Relaxed crystal structures

Ga4Si (P63/mmc), relaxed in r2SCAN:
{"group": "P6_3/mmc", "cell": {"a": 4.165, "c": 13.945}, "sites": [["Ga", "2a", 0, 0, 0], ["Ga", "2b", 0, 0, 0.25], ["Ga", "4f", "1/3", "2/3", 0.068], ["Si", "2c", "1/3", "2/3", 0.25]]}

Ga4Si (I-4), relaxed in r2SCAN:
{"group": "I-4", "cell": {"a": 5.748, "c": 5.729}, "sites": [["Si", "2a", 0, 0, 0], ["Ga", "8g", 0.2368, 0.1521, 0.3674]]}

Ga4Si (P3m1), relaxed in r2SCAN:
{"group": "P3m1", "cell": {"a": 4.146, "c": 7.252}, "sites": [["Si", "1b", "1/3", "2/3", 0], ["Ga", "1a", 0, 0, 0.944], ["Ga", "1b", "1/3", "2/3", 0.3329], ["Ga", "1c", "2/3", "1/3", 0.4651], ["Ga", "1a", 0, 0, 0.5904]]}

Ga4Si (Pmma), relaxed in r2SCAN:
{"group": "Pmma", "cell": {"a": 3.874, "b": 3.878, "c": 98.187}, "sites": [["Si", "2e", 0.25, 0, 0.0069], ["Si", "2f", 0.25, 0.5, 0.0207], ["Si", "2f", 0.75, 0.5, 0.0345], ["Si", "2e", 0.75, 0, 0.0483], ["Si", "2e", 0.25, 0, 0.062], ["Si", "2f", 0.25, 0.5, 0.0758], ["Si", "2f", 0.75, 0.5, 0.0896], ["Si", "2e", 0.75, 0, 0.1036], ["Ga", "2e", 0.25, 0, 0.1192], ["Ga", "2f", 0.75, 0.5, 0.1268], ["Ga", "2e", 0.75, 0, 0.1474], ["Ga", "2f", 0.25, 0.5, 0.1477], ["Ga", "2e", 0.25, 0, 0.1689], ["Ga", "2f", 0.75, 0.5, 0.1747], ["Ga", "2e", 0.75, 0, 0.195], ["Ga", "2f", 0.25, 0.5, 0.1987], ["Ga", "2e", 0.25, 0, 0.2193], ["Ga", "2f", 0.75, 0.5, 0.2219], ["Ga", "2e", 0.75, 0, 0.2424], ["Ga", "2f", 0.25, 0.5, 0.2474], ["Ga", "2e", 0.25, 0, 0.2682], ["Ga", "2f", 0.75, 0.5, 0.271], ["Ga", "2e", 0.75, 0, 0.2921], ["Ga", "2f", 0.25, 0.5, 0.2946], ["Ga", "2e", 0.25, 0, 0.3156], ["Ga", "2f", 0.75, 0.5, 0.3201], ["Ga", "2e", 0.75, 0, 0.3431], ["Ga", "2f", 0.25, 0.5, 0.3414], ["Ga", "2e", 0.25, 0, 0.3648], ["Ga", "2f", 0.75, 0.5, 0.3673], ["Ga", "2e", 0.75, 0, 0.3932], ["Ga", "2f", 0.25, 0.5, 0.3883], ["Ga", "2e", 0.25, 0, 0.4145], ["Ga", "2f", 0.75, 0.5, 0.4153], ["Ga", "2e", 0.75, 0, 0.4418], ["Ga", "2f", 0.25, 0.5, 0.4366], ["Ga", "2e", 0.25, 0, 0.463], ["Ga", "2f", 0.75, 0.5, 0.4643], ["Ga", "2e", 0.75, 0, 0.4896], ["Ga", "2f", 0.25, 0.5, 0.4857]]}

Ga4Si (P2/c), relaxed in r2SCAN:
{"group": "P2/c", "cell": {"a": 6.35, "b": 38.091, "c": 6.452, "beta": 89.99}, "sites": [["Si", "4g", 0.0657, 0.0251, 0.4169], ["Si", "4g", 0.4358, 0.0253, 0.4183], ["Si", "4g", 0.0642, 0.0751, 0.9192], ["Si", "4g", 0.4353, 0.0759, 0.9192], ["Ga", "4g", 0.9502, 0.1348, 0.9741], ["Ga", "4g", 0.4553, 0.1332, 0.4559], ["Ga", "4g", 0.7126, 0.1705, 0.7069], ["Ga", "4g", 0.2144, 0.1716, 0.2019], ["Ga", "4g", 0.2071, 0.2328, 0.7084], ["Ga", "4g", 0.7069, 0.2334, 0.2046], ["Ga", "4g", 0.0426, 0.2703, 0.0426], ["Ga", "4g", 0.5433, 0.2703, 0.5435], ["Ga", "4g", 0.9572, 0.3324, 0.9564], ["Ga", "4g", 0.4567, 0.3324, 0.4564], ["Ga", "4g", 0.7067, 0.3696, 0.7069], ["Ga", "4g", 0.2068, 0.3696, 0.2071], ["Ga", "4g", 0.207, 0.4317, 0.7067], ["Ga", "4g", 0.707, 0.4317, 0.2069], ["Ga", "4g", 0.043, 0.4689, 0.0432], ["Ga", "4g", 0.543, 0.4689, 0.5431]]}

Ga4Si (I41/a), relaxed in r2SCAN:
{"group": "I4_1/a", "origin": 2, "cell": {"a": 4.435, "c": 19.149}, "sites": [["Si", "4a", 0, 0.25, 0.125], ["Ga", "16f", 0.7424, 0.5961, 0.0439]]}

Ga4Si (C2/m), relaxed in r2SCAN:
{"group": "C2/m", "cell": {"a": 6.462, "b": 19.201, "c": 6.356, "beta": 90.28}, "sites": [["Si", "4i", 0.6726, 0, 0.0637], ["Si", "4i", 0.6701, 0, 0.435], ["Ga", "8j", 0.7256, 0.1178, 0.9481], ["Ga", "8j", 0.2049, 0.1132, 0.4546], ["Ga", "8j", 0.4549, 0.1868, 0.7116], ["Ga", "8j", 0.951, 0.1903, 0.2157]]}

Ga4Si (P2/c), relaxed in r2SCAN:
{"group": "P2/c", "cell": {"a": 6.354, "b": 19.07, "c": 6.467, "beta": 90.15}, "sites": [["Si", "4g", 0.0661, 0.0491, 0.9174], ["Si", "4g", 0.4355, 0.0502, 0.9186], ["Ga", "4g", 0.9501, 0.1681, 0.9744], ["Ga", "4g", 0.455, 0.1646, 0.4557], ["Ga", "4g", 0.7122, 0.2394, 0.7075], ["Ga", "4g", 0.2148, 0.2415, 0.201], ["Ga", "4g", 0.2068, 0.3639, 0.7077], ["Ga", "4g", 0.7064, 0.365, 0.2049], ["Ga", "4g", 0.0428, 0.438, 0.0431], ["Ga", "4g", 0.5439, 0.4382, 0.5441]]}
